Relaxed structures from a DFT study of these cases:
- dicarbonyl(cyclopentadienyl)cobalt adsorbed on bare TiN(100)
- the reaction CoCp(CO)2 → Co(CO)2* + C5H5* (CoCp(CO)2 = dicarbonyl(cyclopentadienyl)cobalt) on bare TiN(100)

They can include metastable forms and reference structures, such as a clean host or a free molecule. Learned potentials proposed many of the starting structures, and made any amorphous part.

A slab (C7CoH5N52O2Ti52), relaxed in r2SCAN+rVV10 with the first 52 atoms held:
119
Lattice="10.77 0 0 0 10.77 0 0 0 27.5" pbc="T T F"
N 0 0 6
Ti 2.071 0.414 6
N 4.142 0.828 6
Ti 6.214 1.243 6
N 8.285 1.657 6
Ti 10.356 2.071 6
N 1.657 2.485 6
Ti 3.728 2.9 6
N 5.799 3.314 6
Ti 7.87 3.728 6
N 9.942 4.142 6
Ti 1.243 4.557 6
N 3.314 4.971 6
Ti 5.385 5.385 6
N 7.456 5.799 6
Ti 9.527 6.214 6
N 0.828 6.628 6
Ti 2.9 7.042 6
N 4.971 7.456 6
Ti 7.042 7.87 6
N 9.113 8.285 6
Ti 0.414 8.699 6
N 2.485 9.113 6
Ti 4.557 9.527 6
N 6.628 9.942 6
Ti 8.699 10.356 6
Ti 0 0 8.112
N 2.071 0.414 8.112
Ti 4.142 0.828 8.112
N 6.214 1.243 8.112
Ti 8.285 1.657 8.112
N 10.356 2.071 8.112
Ti 1.657 2.485 8.112
N 3.728 2.9 8.112
Ti 5.799 3.314 8.112
N 7.87 3.728 8.112
Ti 9.942 4.142 8.112
N 1.243 4.557 8.112
Ti 3.314 4.971 8.112
N 5.385 5.385 8.112
Ti 7.456 5.799 8.112
N 9.527 6.214 8.112
Ti 0.828 6.628 8.112
N 2.9 7.042 8.112
Ti 4.971 7.456 8.112
N 7.042 7.87 8.112
Ti 9.113 8.285 8.112
N 0.414 8.699 8.112
Ti 2.485 9.113 8.112
N 4.557 9.527 8.112
Ti 6.628 9.942 8.112
N 8.699 10.356 8.112
Ti 2.067 0.412 10.231
N 4.142 0.829 10.241
Ti 6.213 1.243 10.222
N 8.286 1.655 10.242
Ti 10.359 2.064 10.222
N 1.658 2.487 10.243
Ti 3.727 2.912 10.231
N 5.797 3.317 10.241
Ti 7.865 3.731 10.222
N 9.942 4.143 10.24
Ti 1.253 4.558 10.228
Ti 5.372 5.394 10.238
N 7.452 5.8 10.244
Ti 9.528 6.225 10.229
Ti 2.896 7.043 10.202
Ti 7.038 7.867 10.229
Ti 0.418 8.697 10.231
Ti 4.557 9.515 10.225
N 6.629 9.94 10.243
Ti 8.711 10.345 10.235
N 3.313 4.974 10.251
N 0.826 6.626 10.269
N 4.97 7.455 10.251
N 9.115 8.284 10.262
N 2.486 9.116 10.268
N 0.003 10.766 10.262
Ti 4.143 0.83 12.232
Ti 8.282 1.655 12.237
Ti 1.664 2.493 12.241
Ti 5.795 3.315 12.236
Ti 9.938 4.136 12.231
Ti 7.453 5.801 12.24
N 2.893 7.047 12.223
Ti 6.625 9.938 12.238
Ti 0 0.027 12.308
Ti 3.308 5 12.305
Ti 0.844 6.603 12.313
Ti 4.949 7.454 12.305
Ti 9.088 8.279 12.309
N 0.429 8.688 12.275
Ti 2.514 9.102 12.314
N 2.089 0.428 12.356
N 6.214 1.246 12.385
N 10.354 2.069 12.385
N 3.731 2.901 12.394
N 7.868 3.727 12.384
N 1.233 4.548 12.367
N 5.398 5.375 12.357
N 9.522 6.192 12.355
N 7.041 7.87 12.393
N 4.561 9.543 12.364
N 8.678 10.369 12.352
Co 0.24 8.815 14.189
C 3.439 5.846 14.834
C 4.224 7.043 14.832
H 3.833 4.84 14.941
C 2.09 6.212 14.949
H 5.303 7.087 14.944
C 3.345 8.131 14.947
C 9.596 8.089 14.891
C 0.403 10.395 14.893
C 2.011 7.634 14.992
H 1.258 5.535 15.093
H 3.631 9.165 15.09
O 0.477 0.61 15.507
O 8.696 7.677 15.502
H 1.201 8.163 15.558

A slab (C7CoH5N52O2Ti52), relaxed in r2SCAN+rVV10 with the first 52 atoms held:
119
Lattice="10.77 0 0 0 10.77 0 0 0 27.5" pbc="T T F"
N 0 0 6
Ti 2.071 0.414 6
N 4.142 0.828 6
Ti 6.214 1.243 6
N 8.285 1.657 6
Ti 10.356 2.071 6
N 1.657 2.485 6
Ti 3.728 2.9 6
N 5.799 3.314 6
Ti 7.87 3.728 6
N 9.942 4.142 6
Ti 1.243 4.557 6
N 3.314 4.971 6
Ti 5.385 5.385 6
N 7.456 5.799 6
Ti 9.527 6.214 6
N 0.828 6.628 6
Ti 2.9 7.042 6
N 4.971 7.456 6
Ti 7.042 7.87 6
N 9.113 8.285 6
Ti 0.414 8.699 6
N 2.485 9.113 6
Ti 4.557 9.527 6
N 6.628 9.942 6
Ti 8.699 10.356 6
Ti 0 0 8.112
N 2.071 0.414 8.112
Ti 4.142 0.828 8.112
N 6.214 1.243 8.112
Ti 8.285 1.657 8.112
N 10.356 2.071 8.112
Ti 1.657 2.485 8.112
N 3.728 2.9 8.112
Ti 5.799 3.314 8.112
N 7.87 3.728 8.112
Ti 9.942 4.142 8.112
N 1.243 4.557 8.112
Ti 3.314 4.971 8.112
N 5.385 5.385 8.112
Ti 7.456 5.799 8.112
N 9.527 6.214 8.112
Ti 0.828 6.628 8.112
N 2.9 7.042 8.112
Ti 4.971 7.456 8.112
N 7.042 7.87 8.112
Ti 9.113 8.285 8.112
N 0.414 8.699 8.112
Ti 2.485 9.113 8.112
N 4.557 9.527 8.112
Ti 6.628 9.942 8.112
N 8.699 10.356 8.112
Ti 2.063 0.411 10.23
N 4.142 0.828 10.242
Ti 6.22 1.23 10.233
N 8.286 1.654 10.243
Ti 10.358 2.055 10.233
N 1.657 2.483 10.241
Ti 3.729 2.899 10.226
N 5.801 3.312 10.241
Ti 7.871 3.728 10.224
N 9.941 4.141 10.24
Ti 1.242 4.554 10.226
N 3.313 4.971 10.24
Ti 5.384 5.388 10.225
N 7.455 5.803 10.239
Ti 9.525 6.227 10.23
N 0.827 6.63 10.239
Ti 2.896 7.043 10.224
N 4.972 7.458 10.24
Ti 7.051 7.885 10.236
Ti 0.398 8.709 10.234
N 2.485 9.113 10.24
Ti 4.568 9.53 10.228
N 6.63 9.942 10.245
Ti 8.701 10.343 10.247
N 10.768 10.769 10.246
N 9.112 8.286 10.258
Ti 4.142 0.829 12.236
Ti 8.285 1.659 12.236
Ti 1.656 2.486 12.238
Ti 5.8 3.312 12.235
Ti 9.942 4.139 12.23
Ti 3.314 4.971 12.235
Ti 7.455 5.799 12.231
Ti 0.829 6.628 12.23
Ti 4.968 7.455 12.232
Ti 2.489 9.112 12.231
Ti 0.008 0.003 12.292
Ti 9.113 8.279 12.314
Ti 6.619 9.943 12.292
N 8.697 10.367 12.349
N 2.08 0.417 12.381
N 6.21 1.253 12.383
N 10.355 2.081 12.383
N 3.729 2.901 12.39
N 7.871 3.73 12.395
N 1.242 4.557 12.397
N 5.383 5.384 12.392
N 9.529 6.204 12.371
N 2.899 7.04 12.391
N 7.03 7.855 12.359
N 0.431 8.689 12.358
N 4.549 9.525 12.38
O 6.782 9.816 14.638
O 10.674 10.592 14.64
H 8.262 5.582 14.985
H 0.126 6.092 14.96
C 7.673 9.135 14.979
C 10.111 9.621 14.977
Co 9.099 8.345 15.492
C 8.793 6.211 15.684
C 10.182 6.48 15.672
C 8.227 6.885 16.803
C 10.474 7.321 16.782
H 0.675 7.724 17.027
H 7.181 6.898 17.066
C 9.262 7.591 17.472
H 9.151 8.206 18.351

A slab (C7CoH5N52O2Ti52), relaxed in r2SCAN+rVV10 with the first 52 atoms held:
119
Lattice="10.77 0 0 0 10.77 0 0 0 27.5" pbc="T T F"
N 0 0 6
Ti 2.071 0.414 6
N 4.142 0.828 6
Ti 6.214 1.243 6
N 8.285 1.657 6
Ti 10.356 2.071 6
N 1.657 2.485 6
Ti 3.728 2.9 6
N 5.799 3.314 6
Ti 7.87 3.728 6
N 9.942 4.142 6
Ti 1.243 4.557 6
N 3.314 4.971 6
Ti 5.385 5.385 6
N 7.456 5.799 6
Ti 9.527 6.214 6
N 0.828 6.628 6
Ti 2.9 7.042 6
N 4.971 7.456 6
Ti 7.042 7.87 6
N 9.113 8.285 6
Ti 0.414 8.699 6
N 2.485 9.113 6
Ti 4.557 9.527 6
N 6.628 9.942 6
Ti 8.699 10.356 6
Ti 0 0 8.112
N 2.071 0.414 8.112
Ti 4.142 0.828 8.112
N 6.214 1.243 8.112
Ti 8.285 1.657 8.112
N 10.356 2.071 8.112
Ti 1.657 2.485 8.112
N 3.728 2.9 8.112
Ti 5.799 3.314 8.112
N 7.87 3.728 8.112
Ti 9.942 4.142 8.112
N 1.243 4.557 8.112
Ti 3.314 4.971 8.112
N 5.385 5.385 8.112
Ti 7.456 5.799 8.112
N 9.527 6.214 8.112
Ti 0.828 6.628 8.112
N 2.9 7.042 8.112
Ti 4.971 7.456 8.112
N 7.042 7.87 8.112
Ti 9.113 8.285 8.112
N 0.414 8.699 8.112
Ti 2.485 9.113 8.112
N 4.557 9.527 8.112
Ti 6.628 9.942 8.112
N 8.699 10.356 8.112
N 10.768 0.001 10.241
Ti 2.07 0.428 10.226
Ti 6.201 1.268 10.235
N 8.281 1.656 10.234
Ti 10.354 2.071 10.22
Ti 3.753 2.91 10.245
Ti 7.838 3.727 10.212
N 9.937 4.144 10.239
Ti 1.261 4.551 10.217
Ti 5.38 5.356 10.235
N 7.451 5.799 10.241
Ti 9.525 6.217 10.228
N 0.829 6.627 10.241
Ti 2.903 7.03 10.225
N 4.972 7.452 10.245
Ti 7.039 7.865 10.227
N 9.111 8.284 10.239
Ti 0.411 8.701 10.223
N 2.485 9.114 10.24
Ti 4.557 9.531 10.225
N 6.624 9.946 10.244
Ti 8.696 10.352 10.227
N 4.139 0.832 10.264
N 1.662 2.489 10.26
N 5.801 3.313 10.278
N 3.316 4.969 10.257
Ti 8.295 1.659 12.224
Ti 9.941 4.152 12.223
Ti 7.447 5.797 12.241
Ti 0.823 6.626 12.24
Ti 4.969 7.472 12.242
Ti 9.111 8.284 12.238
Ti 2.479 9.101 12.235
Ti 6.631 9.937 12.237
Ti 0.001 10.767 12.239
N 2.059 0.397 12.337
Ti 4.136 0.795 12.278
Ti 1.611 2.485 12.299
N 3.75 2.899 12.321
N 7.899 3.739 12.292
N 1.206 4.57 12.304
Ti 3.326 5.008 12.308
N 6.217 1.23 12.36
N 10.355 2.075 12.395
N 5.388 5.392 12.359
N 9.524 6.213 12.39
N 2.896 7.048 12.385
N 7.04 7.87 12.388
N 0.409 8.7 12.383
N 4.554 9.528 12.401
N 8.695 10.353 12.386
Ti 5.804 3.29 12.531
Co 3.416 3.043 14.216
H 7.459 2.565 14.588
C 6.542 3.135 14.705
C 2.695 4.565 14.698
C 2.399 1.827 14.908
H 7.348 5.206 15.046
C 5.352 2.511 15.233
C 6.559 4.48 15.226
H 5.247 1.441 15.348
O 2.098 5.368 15.297
O 1.719 1.077 15.478
C 4.66 3.48 16.013
C 5.433 4.696 15.978
H 5.139 5.627 16.444
H 3.92 3.257 16.768

A slab (C7CoH5N52O2Ti52), relaxed in r2SCAN+rVV10 with the first 52 atoms held:
119
Lattice="10.77 0 0 0 10.77 0 0 0 27.5" pbc="T T F"
N 0 0 6
Ti 2.071 0.414 6
N 4.142 0.828 6
Ti 6.214 1.243 6
N 8.285 1.657 6
Ti 10.356 2.071 6
N 1.657 2.485 6
Ti 3.728 2.9 6
N 5.799 3.314 6
Ti 7.87 3.728 6
N 9.942 4.142 6
Ti 1.243 4.557 6
N 3.314 4.971 6
Ti 5.385 5.385 6
N 7.456 5.799 6
Ti 9.527 6.214 6
N 0.828 6.628 6
Ti 2.9 7.042 6
N 4.971 7.456 6
Ti 7.042 7.87 6
N 9.113 8.285 6
Ti 0.414 8.699 6
N 2.485 9.113 6
Ti 4.557 9.527 6
N 6.628 9.942 6
Ti 8.699 10.356 6
Ti 0 0 8.112
N 2.071 0.414 8.112
Ti 4.142 0.828 8.112
N 6.214 1.243 8.112
Ti 8.285 1.657 8.112
N 10.356 2.071 8.112
Ti 1.657 2.485 8.112
N 3.728 2.9 8.112
Ti 5.799 3.314 8.112
N 7.87 3.728 8.112
Ti 9.942 4.142 8.112
N 1.243 4.557 8.112
Ti 3.314 4.971 8.112
N 5.385 5.385 8.112
Ti 7.456 5.799 8.112
N 9.527 6.214 8.112
Ti 0.828 6.628 8.112
N 2.9 7.042 8.112
Ti 4.971 7.456 8.112
N 7.042 7.87 8.112
Ti 9.113 8.285 8.112
N 0.414 8.699 8.112
Ti 2.485 9.113 8.112
N 4.557 9.527 8.112
Ti 6.628 9.942 8.112
N 8.699 10.356 8.112
Ti 2.055 0.424 10.234
N 4.142 0.829 10.24
Ti 6.225 1.245 10.228
N 8.288 1.658 10.245
Ti 10.358 2.059 10.246
N 1.655 2.484 10.246
Ti 3.72 2.897 10.23
N 5.799 3.313 10.242
Ti 7.877 3.716 10.233
N 9.943 4.139 10.243
Ti 1.245 4.54 10.233
N 3.314 4.969 10.241
Ti 5.386 5.384 10.227
N 7.458 5.797 10.241
Ti 9.528 6.214 10.224
N 0.828 6.626 10.24
Ti 2.899 7.039 10.226
N 4.97 7.456 10.24
Ti 7.041 7.873 10.225
N 9.112 8.288 10.24
Ti 0.412 8.713 10.23
N 2.484 9.116 10.239
Ti 4.553 9.528 10.224
N 6.629 9.944 10.24
Ti 8.707 10.37 10.236
N 10.769 0.001 10.258
Ti 4.146 0.828 12.231
Ti 5.798 3.314 12.236
Ti 9.942 4.145 12.236
Ti 3.313 4.972 12.238
Ti 7.457 5.798 12.235
Ti 0.828 6.625 12.23
Ti 4.971 7.456 12.235
Ti 9.112 8.284 12.231
Ti 2.486 9.114 12.23
Ti 6.625 9.94 12.232
Ti 8.276 1.659 12.292
N 10.354 2.082 12.349
Ti 1.666 2.489 12.292
Ti 0 10.764 12.314
N 2.087 0.405 12.358
N 6.206 1.24 12.381
N 3.737 2.902 12.381
N 7.867 3.739 12.384
N 1.242 4.566 12.383
N 5.385 5.387 12.39
N 9.527 6.216 12.394
N 2.899 7.043 12.397
N 7.04 7.869 12.392
N 0.415 8.689 12.37
N 4.556 9.526 12.391
N 8.687 10.341 12.359
O 8.441 1.532 14.637
O 1.564 2.308 14.637
H 1.724 8.537 14.928
C 9.335 0.852 14.973
C 1.004 1.337 14.981
H 9.849 8.087 15.006
Co 10.758 0.061 15.489
C 10.41 8.705 15.694
C 1.034 8.944 15.653
C 9.881 9.395 16.821
C 1.367 9.779 16.756
H 2.35 10.162 16.979
H 8.84 9.431 17.105
C 0.174 10.078 17.469
H 0.094 10.697 18.348

A slab (C7CoH5N52O2Ti52), relaxed in r2SCAN+rVV10 with the first 52 atoms held:
119
Lattice="10.77 0 0 0 10.77 0 0 0 27.5" pbc="T T F"
N 0 0 6
Ti 2.071 0.414 6
N 4.142 0.828 6
Ti 6.214 1.243 6
N 8.285 1.657 6
Ti 10.356 2.071 6
N 1.657 2.485 6
Ti 3.728 2.9 6
N 5.799 3.314 6
Ti 7.87 3.728 6
N 9.942 4.142 6
Ti 1.243 4.557 6
N 3.314 4.971 6
Ti 5.385 5.385 6
N 7.456 5.799 6
Ti 9.527 6.214 6
N 0.828 6.628 6
Ti 2.9 7.042 6
N 4.971 7.456 6
Ti 7.042 7.87 6
N 9.113 8.285 6
Ti 0.414 8.699 6
N 2.485 9.113 6
Ti 4.557 9.527 6
N 6.628 9.942 6
Ti 8.699 10.356 6
Ti 0 0 8.112
N 2.071 0.414 8.112
Ti 4.142 0.828 8.112
N 6.214 1.243 8.112
Ti 8.285 1.657 8.112
N 10.356 2.071 8.112
Ti 1.657 2.485 8.112
N 3.728 2.9 8.112
Ti 5.799 3.314 8.112
N 7.87 3.728 8.112
Ti 9.942 4.142 8.112
N 1.243 4.557 8.112
Ti 3.314 4.971 8.112
N 5.385 5.385 8.112
Ti 7.456 5.799 8.112
N 9.527 6.214 8.112
Ti 0.828 6.628 8.112
N 2.9 7.042 8.112
Ti 4.971 7.456 8.112
N 7.042 7.87 8.112
Ti 9.113 8.285 8.112
N 0.414 8.699 8.112
Ti 2.485 9.113 8.112
N 4.557 9.527 8.112
Ti 6.628 9.942 8.112
N 8.699 10.356 8.112
Ti 2.072 0.413 10.227
N 4.144 0.826 10.241
Ti 6.214 1.243 10.224
N 8.284 1.656 10.24
Ti 10.355 2.068 10.226
N 1.656 2.486 10.24
Ti 3.727 2.902 10.225
N 5.799 3.317 10.24
Ti 7.868 3.742 10.23
N 9.94 4.145 10.239
Ti 1.239 4.557 10.224
N 3.315 4.973 10.24
Ti 5.394 5.399 10.236
Ti 9.511 6.223 10.234
N 0.828 6.628 10.24
Ti 2.911 7.045 10.228
N 4.974 7.457 10.246
Ti 7.044 7.858 10.246
N 9.111 8.283 10.245
Ti 0.406 8.696 10.23
N 2.485 9.112 10.242
Ti 4.563 9.515 10.233
N 6.629 9.938 10.243
Ti 8.701 10.339 10.233
N 0 10.768 10.241
N 7.455 5.8 10.258
Ti 0 0.001 12.238
Ti 4.143 0.827 12.235
Ti 8.285 1.654 12.23
Ti 1.657 2.485 12.235
Ti 5.798 3.313 12.231
Ti 9.942 4.143 12.23
Ti 3.311 4.97 12.232
Ti 0.832 6.627 12.231
Ti 2.485 9.113 12.236
Ti 6.628 9.944 12.236
Ti 7.457 5.793 12.314
Ti 4.962 7.458 12.293
N 7.04 7.881 12.348
Ti 9.122 8.288 12.292
N 2.072 0.416 12.39
N 6.214 1.245 12.395
N 10.355 2.072 12.397
N 3.726 2.899 12.392
N 7.872 3.718 12.37
N 1.243 4.555 12.391
N 5.373 5.37 12.359
N 9.544 6.204 12.358
N 2.892 7.039 12.38
N 0.423 8.701 12.381
N 4.553 9.538 12.383
N 8.699 10.365 12.383
O 5.13 7.329 14.634
O 9.016 8.107 14.635
H 9.222 3.589 14.94
H 6.585 3.097 15.003
C 6.017 6.643 14.978
C 8.454 7.136 14.973
Co 7.446 5.857 15.489
C 7.13 3.724 15.693
C 8.521 3.985 15.66
C 6.584 4.405 16.819
C 8.834 4.827 16.763
H 9.81 5.226 16.992
H 5.542 4.425 17.096
C 7.633 5.107 17.469
H 7.539 5.725 18.348

A slab (C7CoH5N52O2Ti52), relaxed in r2SCAN+rVV10 with the first 52 atoms held:
119
Lattice="10.77 0 0 0 10.77 0 0 0 27.5" pbc="T T F"
N 0 0 6
Ti 2.071 0.414 6
N 4.142 0.828 6
Ti 6.214 1.243 6
N 8.285 1.657 6
Ti 10.356 2.071 6
N 1.657 2.485 6
Ti 3.728 2.9 6
N 5.799 3.314 6
Ti 7.87 3.728 6
N 9.942 4.142 6
Ti 1.243 4.557 6
N 3.314 4.971 6
Ti 5.385 5.385 6
N 7.456 5.799 6
Ti 9.527 6.214 6
N 0.828 6.628 6
Ti 2.9 7.042 6
N 4.971 7.456 6
Ti 7.042 7.87 6
N 9.113 8.285 6
Ti 0.414 8.699 6
N 2.485 9.113 6
Ti 4.557 9.527 6
N 6.628 9.942 6
Ti 8.699 10.356 6
Ti 0 0 8.112
N 2.071 0.414 8.112
Ti 4.142 0.828 8.112
N 6.214 1.243 8.112
Ti 8.285 1.657 8.112
N 10.356 2.071 8.112
Ti 1.657 2.485 8.112
N 3.728 2.9 8.112
Ti 5.799 3.314 8.112
N 7.87 3.728 8.112
Ti 9.942 4.142 8.112
N 1.243 4.557 8.112
Ti 3.314 4.971 8.112
N 5.385 5.385 8.112
Ti 7.456 5.799 8.112
N 9.527 6.214 8.112
Ti 0.828 6.628 8.112
N 2.9 7.042 8.112
Ti 4.971 7.456 8.112
N 7.042 7.87 8.112
Ti 9.113 8.285 8.112
N 0.414 8.699 8.112
Ti 2.485 9.113 8.112
N 4.557 9.527 8.112
Ti 6.628 9.942 8.112
N 8.699 10.356 8.112
N 0 0 10.241
Ti 2.084 0.416 10.231
Ti 6.215 1.246 10.202
Ti 10.353 2.076 10.232
N 1.658 2.484 10.243
Ti 3.729 2.89 10.228
Ti 7.87 3.724 10.231
Ti 1.235 4.553 10.222
N 3.314 4.971 10.24
Ti 5.397 5.385 10.228
Ti 9.516 6.201 10.235
N 0.827 6.627 10.242
Ti 2.902 7.047 10.222
N 4.971 7.46 10.244
Ti 7.039 7.875 10.228
N 9.112 8.283 10.243
Ti 0.414 8.699 10.222
N 2.489 9.116 10.241
Ti 4.566 9.54 10.238
Ti 8.687 10.355 10.224
N 4.146 0.829 10.251
N 8.288 1.656 10.269
N 5.798 3.317 10.269
N 9.938 4.139 10.262
N 7.455 5.798 10.262
N 6.627 9.943 10.25
Ti 0.003 0 12.232
N 6.218 1.249 12.223
Ti 1.665 2.479 12.241
Ti 3.308 4.975 12.231
Ti 0.826 6.63 12.237
Ti 4.972 7.459 12.24
Ti 9.11 8.288 12.237
Ti 2.487 9.117 12.236
Ti 4.172 0.834 12.305
Ti 8.272 1.627 12.315
Ti 5.774 3.301 12.312
N 7.861 3.713 12.276
Ti 9.968 4.14 12.31
Ti 7.452 5.827 12.307
Ti 6.625 9.963 12.306
N 2.073 0.411 12.395
N 10.369 2.054 12.36
N 3.72 2.909 12.368
N 1.241 4.559 12.385
N 5.362 5.392 12.351
N 9.54 6.234 12.352
N 2.899 7.044 12.384
N 7.042 7.871 12.393
N 0.417 8.699 12.385
N 4.547 9.514 12.357
N 8.715 10.351 12.362
Co 7.97 3.913 14.189
C 5.036 0.691 14.84
C 6.228 10.67 14.825
H 4.028 0.303 14.947
C 7.323 0.773 14.936
C 9.556 3.825 14.897
C 7.176 5.289 14.888
H 6.268 9.59 14.937
C 5.41 2.038 14.959
C 6.833 2.109 14.993
H 8.355 0.481 15.073
H 4.739 2.873 15.108
O 10.534 3.817 15.526
O 6.704 6.169 15.484
H 7.374 2.913 15.555

A slab (C7CoH5N52O2Ti52), relaxed in r2SCAN+rVV10 with the first 52 atoms held:
119
Lattice="10.77 0 0 0 10.77 0 0 0 27.5" pbc="T T F"
N 0 0 6
Ti 2.071 0.414 6
N 4.142 0.828 6
Ti 6.214 1.243 6
N 8.285 1.657 6
Ti 10.356 2.071 6
N 1.657 2.485 6
Ti 3.728 2.9 6
N 5.799 3.314 6
Ti 7.87 3.728 6
N 9.942 4.142 6
Ti 1.243 4.557 6
N 3.314 4.971 6
Ti 5.385 5.385 6
N 7.456 5.799 6
Ti 9.527 6.214 6
N 0.828 6.628 6
Ti 2.9 7.042 6
N 4.971 7.456 6
Ti 7.042 7.87 6
N 9.113 8.285 6
Ti 0.414 8.699 6
N 2.485 9.113 6
Ti 4.557 9.527 6
N 6.628 9.942 6
Ti 8.699 10.356 6
Ti 0 0 8.112
N 2.071 0.414 8.112
Ti 4.142 0.828 8.112
N 6.214 1.243 8.112
Ti 8.285 1.657 8.112
N 10.356 2.071 8.112
Ti 1.657 2.485 8.112
N 3.728 2.9 8.112
Ti 5.799 3.314 8.112
N 7.87 3.728 8.112
Ti 9.942 4.142 8.112
N 1.243 4.557 8.112
Ti 3.314 4.971 8.112
N 5.385 5.385 8.112
Ti 7.456 5.799 8.112
N 9.527 6.214 8.112
Ti 0.828 6.628 8.112
N 2.9 7.042 8.112
Ti 4.971 7.456 8.112
N 7.042 7.87 8.112
Ti 9.113 8.285 8.112
N 0.414 8.699 8.112
Ti 2.485 9.113 8.112
N 4.557 9.527 8.112
Ti 6.628 9.942 8.112
N 8.699 10.356 8.112
Ti 2.067 0.412 10.231
N 4.142 0.829 10.241
Ti 6.213 1.242 10.221
N 8.286 1.655 10.242
Ti 10.359 2.064 10.221
N 1.659 2.487 10.243
Ti 3.727 2.912 10.231
N 5.797 3.317 10.241
Ti 7.865 3.731 10.222
N 9.942 4.143 10.24
Ti 1.253 4.558 10.228
Ti 5.372 5.394 10.238
N 7.453 5.8 10.244
Ti 9.528 6.225 10.228
Ti 2.896 7.043 10.202
Ti 7.038 7.867 10.229
Ti 0.419 8.698 10.23
Ti 4.558 9.515 10.224
N 6.63 9.94 10.243
Ti 8.712 10.344 10.236
N 3.314 4.974 10.252
N 0.826 6.626 10.268
N 4.97 7.455 10.251
N 9.115 8.284 10.262
N 2.487 9.116 10.268
N 0.003 10.766 10.262
Ti 4.143 0.831 12.232
Ti 8.282 1.655 12.237
Ti 1.664 2.492 12.241
Ti 5.795 3.315 12.236
Ti 9.939 4.136 12.231
Ti 7.454 5.8 12.24
N 2.893 7.047 12.223
Ti 6.626 9.938 12.238
Ti 0 0.027 12.309
Ti 3.308 5 12.307
Ti 0.844 6.603 12.313
Ti 4.95 7.454 12.306
Ti 9.088 8.279 12.308
N 0.43 8.688 12.275
Ti 2.515 9.102 12.313
N 2.089 0.428 12.357
N 6.214 1.246 12.385
N 10.354 2.069 12.385
N 3.731 2.902 12.395
N 7.869 3.727 12.384
N 1.234 4.548 12.367
N 5.398 5.375 12.357
N 9.522 6.191 12.354
N 7.042 7.87 12.393
N 4.561 9.542 12.363
N 8.679 10.369 12.353
Co 0.241 8.809 14.19
C 3.444 5.842 14.833
C 4.231 7.038 14.829
H 3.835 4.835 14.94
C 2.095 6.211 14.95
H 5.311 7.08 14.94
C 3.355 8.128 14.944
C 9.607 8.063 14.889
C 0.396 10.39 14.894
C 2.02 7.633 14.994
H 1.262 5.536 15.094
H 3.642 9.161 15.086
O 0.465 0.606 15.506
O 8.714 7.626 15.492
H 1.211 8.165 15.557
